Relaxed surfaces of PbGe2O6 (P21212)

Miller indices refer to the conventional cell with roughly a = 4.9 Å, b = 4.6 Å, c = 8.5 Å. A slab's termination, or an adsorbate's site, needn't be the most stable one. Unless it was free, the lattice is the bulk crystal's, which may come from another functional.

A (011) slab (12 Ge, 36 O and 6 Pb atoms), relaxed in r2SCAN:
54
Lattice="4.8672 0 0 0 9.7625 0 0 0 26.4457" pbc="T T F"
O 2.767 4.418 6.691
O 3.191 7.509 7.152
Ge 2.371 5.951 7.304
O 0.643 6.175 7.312
O 4.105 0.271 7.998
Pb 4.21 3.405 8.125
O 0.286 9.149 8.157
Ge 4.565 7.321 8.327
O 3.318 5.767 8.944
O 2.222 2.432 9.393
Pb 2.557 0.287 9.624
O 1.017 7.132 9.691
O 3.578 8.002 10.018
O 4.197 3.753 10.513
Ge 2.601 6.322 10.548
O 0.851 9.561 10.837
O 1.739 4.763 10.933
Ge 2.661 3.046 11.137
Ge 0.199 7.82 11.23
O 3.292 1.309 11.47
O 4.194 6.145 11.572
Ge 0.167 4.454 12.002
O 1.793 7.24 11.965
O 1.104 2.753 12.098
Pb 0.204 0.909 12.595
O 4.31 8.593 12.696
O 3.46 3.734 12.856
O 1.027 4.965 13.59
O 1.877 0.106 13.75
Pb 2.638 7.79 13.85
O 3.538 5.946 14.348
Ge 2.6 4.245 14.444
O 4.227 1.459 14.481
O 1.76 2.554 14.873
O 0.858 7.39 14.976
Ge 2.633 0.879 15.216
Ge 0.228 5.653 15.309
O 4.173 3.935 15.512
O 3.285 8.901 15.608
Ge 0.168 2.377 15.898
O 1.763 4.946 15.932
O 1.144 0.697 16.428
O 3.45 1.567 16.755
Pb 0.123 8.411 16.822
O 4.656 6.267 17.053
O 0.884 2.932 17.502
Ge 2.131 1.378 18.119
Pb 1.776 5.294 18.321
O 2.72 9.312 18.289
O 1.672 8.428 18.448
O 3.076 2.524 19.134
Ge 4.805 2.748 19.142
O 0.758 1.19 19.293
O 0.334 4.281 19.755

A (011) slab (12 Ge, 36 O and 6 Pb atoms), relaxed in r2SCAN:
54
Lattice="4.8672 0 0 0 9.7625 0 0 0 25.7245" pbc="T T F"
O 1.99 2.114 7.108
O 1.026 7.085 7.294
O 3.397 8.112 7.534
Pb 2.527 0.208 7.573
O 3.96 3.749 8.079
Ge 2.275 6.362 8.33
O 0.615 9.588 8.411
O 1.542 4.719 8.537
Ge 2.479 3.01 8.713
Ge 0.008 7.844 8.658
O 3.947 6.178 8.994
O 3.139 1.324 9.272
Ge 4.816 4.343 9.545
O 0.913 2.71 9.7
O 1.5 7.265 9.692
O 4.077 8.595 10.208
Pb 0.03 0.886 10.352
O 3.259 3.706 10.465
O 0.805 4.91 11.173
O 1.711 0.155 11.397
Pb 2.508 7.859 11.469
O 3.306 5.914 11.794
Ge 2.405 4.201 12.022
O 3.979 1.545 12.209
O 0.659 7.373 12.487
O 1.549 2.604 12.569
Ge 4.847 5.633 12.765
Ge 2.414 0.939 12.96
O 3.982 3.968 13.156
O 3.093 8.962 13.238
O 1.546 5.027 13.516
Ge 4.839 2.371 13.703
O 0.872 0.658 13.931
O 4.144 6.417 14.327
Pb 0.075 8.476 14.255
O 3.238 1.662 14.552
O 0.826 2.866 15.26
Pb 2.463 5.686 15.372
O 1.643 7.74 15.516
O 3.346 3.862 16.024
O 3.934 9.07 16.033
Ge 2.382 2.229 16.179
O 0.705 5.248 16.453
O 1.513 0.394 16.731
Ge 0.045 3.562 17.012
Ge 2.442 8.491 17.067
O 3.976 1.853 17.188
O 3.048 6.746 17.313
Ge 4.708 0.21 17.395
O 1.526 2.823 17.646
Pb 0.093 6.364 18.151
O 0.963 8.223 18.19
O 3.46 9.25 18.43
O 4.424 4.458 18.616

A (111) slab (16 Ge, 48 O and 8 Pb atoms), relaxed in r2SCAN with the first 28 atoms held:
72
Lattice="6.6674 0 0 3.1143 9.2524 0 0 0 26.6714" pbc="T T F"
O 4.333 8.57 11.229
O 6.33 4.054 11.261
Pb 6.448 8.33 11.443
Ge 1.557 4.195 11.632
O 3.452 3.842 11.813
O 8.563 8.364 11.763
Ge 4.891 5.057 11.965
Pb 6.667 0.922 12.154
O 1.534 2.418 12.355
O 6.2 6.401 12.366
Ge 3.334 2.078 12.599
O 3.582 6.323 12.569
O 5.133 2.167 13.008
O 3.128 0.341 13.253
O 8.024 4.781 13.418
O 5.311 4.632 13.806
O 0.425 0.033 14.053
Ge 6.667 5.978 14.102
O 7.886 7.374 14.333
O 3.216 2.858 14.365
Pb 3.334 7.134 14.547
Ge 5.11 2.999 14.736
O 7.005 2.646 14.917
O 5.449 7.168 14.867
Ge 1.777 3.861 15.069
Pb 6.667 8.979 15.258
O 5.088 1.222 15.459
O 3.086 5.205 15.47
O 7.578 7.232 7.279
O 4.846 6.784 7.554
O 6.94 2.297 7.842
O 4.267 0.568 7.961
Ge 6.111 7.997 7.955
O 2.752 5.183 8.139
O 1.881 0.145 8.159
Pb 6.369 0.334 8.416
Ge 4.474 5.411 8.6
O 6.607 5 8.659
Ge 8.061 6.189 8.754
O 4.673 3.576 8.878
Pb 3.07 2.028 8.985
Ge 6.514 3.283 9.339
O 2.687 7.623 9.252
O 6.692 7.488 9.562
O 1.634 3.313 9.894
O 6.191 1.589 10.177
O 4.453 5.943 10.343
O 8.437 5.82 10.688
O 3.499 1.215 10.92
Ge 3.086 7.17 11.015
Ge 6.864 0.887 15.687
O 7.155 5.15 15.713
O 2.019 0.928 16.097
O 4.929 3.656 16.428
O 3.122 8.431 16.355
O 2.207 3.408 16.915
O 7.057 8.067 17.097
Ge 3.471 4.838 17.305
O 6.794 1.669 17.497
O 4.673 6.286 17.452
Ge 2.092 1.76 17.697
Pb 6.795 5.852 17.891
Ge 5.388 2.895 18.023
O 3.975 1.454 18.124
O 2.275 5.991 18.112
Pb 3.512 7.875 18.366
O 4.059 3.922 18.731
O 6.707 3.913 18.699
Ge 6.982 8.847 18.709
O 2.013 0.265 18.789
O 8.685 8.927 19.361
O 6.401 7.317 19.453

A (012) slab (16 Ge, 48 O and 8 Pb atoms), relaxed in r2SCAN:
72
Lattice="4.8672 0 0 0 12.5538 0 0 0 26.2957" pbc="T T F"
O 3.936 10.678 7.246
O 3.093 8.081 7.304
O 1.056 1.457 7.51
O 4.063 5.293 7.536
Ge 2.59 9.703 7.888
O 1.637 11.452 8.019
O 3.407 2.263 8.147
Ge 2.404 0.581 8.288
Pb 4.692 7.212 8.329
O 0.906 9.171 8.358
Pb 2.564 4.28 8.515
Ge 0.031 10.871 8.779
O 4.045 0.053 8.963
Ge 0.086 1.797 9.029
O 1.646 6.295 9.069
O 0.756 3.533 9.333
O 3.316 9.867 9.557
O 1.568 0.931 9.863
O 3.929 7.345 10.342
O 3.112 4.807 10.546
O 0.83 10.797 10.55
O 4.159 2.074 10.759
Ge 2.367 6.509 10.823
O 1.523 8.201 11.1
Ge 2.401 9.881 11.171
Pb 0.011 3.977 11.483
O 3.302 11.571 11.487
Pb 2.532 0.998 11.725
O 0.834 5.931 11.666
Ge 4.805 7.6 12.034
O 3.982 9.287 12.106
O 1.739 2.992 12.268
Ge 4.853 10.995 12.287
O 0.678 0.178 12.557
O 3.221 6.654 12.579
O 1.537 10.165 12.835
O 3.971 4.042 13.461
O 3.112 1.476 13.738
O 0.787 7.554 13.716
Ge 2.419 3.213 14.009
O 4.173 11.216 14.028
O 1.548 4.921 14.189
Ge 2.371 6.608 14.262
Pb 0.098 0.656 14.571
O 3.268 8.277 14.63
O 0.869 2.637 14.809
Pb 2.444 10.23 14.813
Ge 4.834 4.326 15.125
O 3.957 6.006 15.195
Ge 4.801 7.699 15.473
O 1.726 12.133 15.536
O 3.264 3.411 15.746
O 0.679 9.401 15.75
O 1.495 6.863 15.953
O 4.002 0.723 16.433
O 0.883 4.34 16.738
O 3.19 10.675 16.963
O 4.08 7.913 17.226
O 1.612 1.601 17.332
Ge 2.52 12.41 17.267
Ge 2.464 3.337 17.517
Pb 0.13 9.928 17.781
O 3.34 5.037 17.938
Ge 4.838 1.074 18.008
Pb 2.258 6.995 17.967
O 0.973 11.945 18.148
O 4.07 2.756 18.277
Ge 0.157 4.505 18.408
O 3.49 0.197 18.785
O 1.629 8.915 18.759
O 1.503 3.53 19.05
O 0.659 6.126 18.992

A (102) slab (16 Ge, 48 O and 8 Pb atoms), relaxed in r2SCAN:
72
Lattice="4.5568 0 0 0 13.0115 0 0 0 27.3376" pbc="T T F"
O 2.774 1.034 7.098
O 3.554 3.695 7.393
O 3.594 6.765 7.741
O 1.098 11.343 7.879
Ge 2.53 2.479 8.145
Ge 2.06 12.75 8.122
O 3.533 9.87 8.192
O 0.998 1.053 8.71
Pb 4.426 5.106 8.722
Pb 2.557 8.188 8.884
O 1.394 3.531 9.146
O 3.463 12.43 9.209
Ge 0.03 10.787 9.324
O 1.312 6.425 9.682
O 3.332 2.128 9.765
O 1.014 9.305 9.926
Ge 4.532 0.707 10.14
O 0.981 12.113 10.429
O 3.271 4.717 10.494
O 3.371 7.43 10.729
Ge 2.254 3.184 10.948
O 3.547 10.405 10.96
O 1.075 1.774 11.303
Ge 2.249 6.044 11.269
O 3.6 0.458 11.717
O 1.166 4.522 11.751
Pb 0.024 8.732 11.892
Pb 2.305 11.8 12.089
O 3.47 3.006 12.413
O 1.282 7.077 12.44
Ge 0.036 1.502 12.9
O 3.31 5.771 12.891
O 1.271 10.091 12.95
Ge 4.531 4.379 13.243
O 1.085 0.048 13.421
O 3.262 8.37 13.594
O 0.984 2.821 13.744
O 3.363 11.143 13.916
Ge 2.252 6.811 14.094
O 3.549 1.1 14.388
O 1.032 5.42 14.446
Ge 2.314 9.689 14.437
O 3.56 4.113 14.898
O 1.192 8.184 14.925
Pb 0.027 12.403 15.249
Pb 2.302 2.459 15.445
O 3.444 6.669 15.586
O 1.321 10.733 15.62
O 3.353 9.417 16.034
Ge 4.527 5.146 16.069
O 1.268 0.786 16.378
Ge 4.532 8.007 16.39
O 1.092 3.761 16.609
O 0.992 6.473 16.843
O 3.259 12.09 16.908
Ge 2.254 10.484 17.197
O 3.292 1.886 17.412
O 1.054 9.063 17.573
O 3.59 4.765 17.655
Ge 2.308 0.403 18.013
O 1.185 11.772 18.129
O 3.673 7.659 18.191
Pb 0.279 3.003 18.454
Pb 2.148 6.085 18.615
O 3.277 10.138 18.627
O 1.254 1.321 19.146
Ge 0.251 8.711 19.193
Ge 4.338 11.452 19.216
O 3.377 12.859 19.458
O 1.315 4.426 19.597
O 1.276 7.496 19.944
O 0.496 10.157 20.24
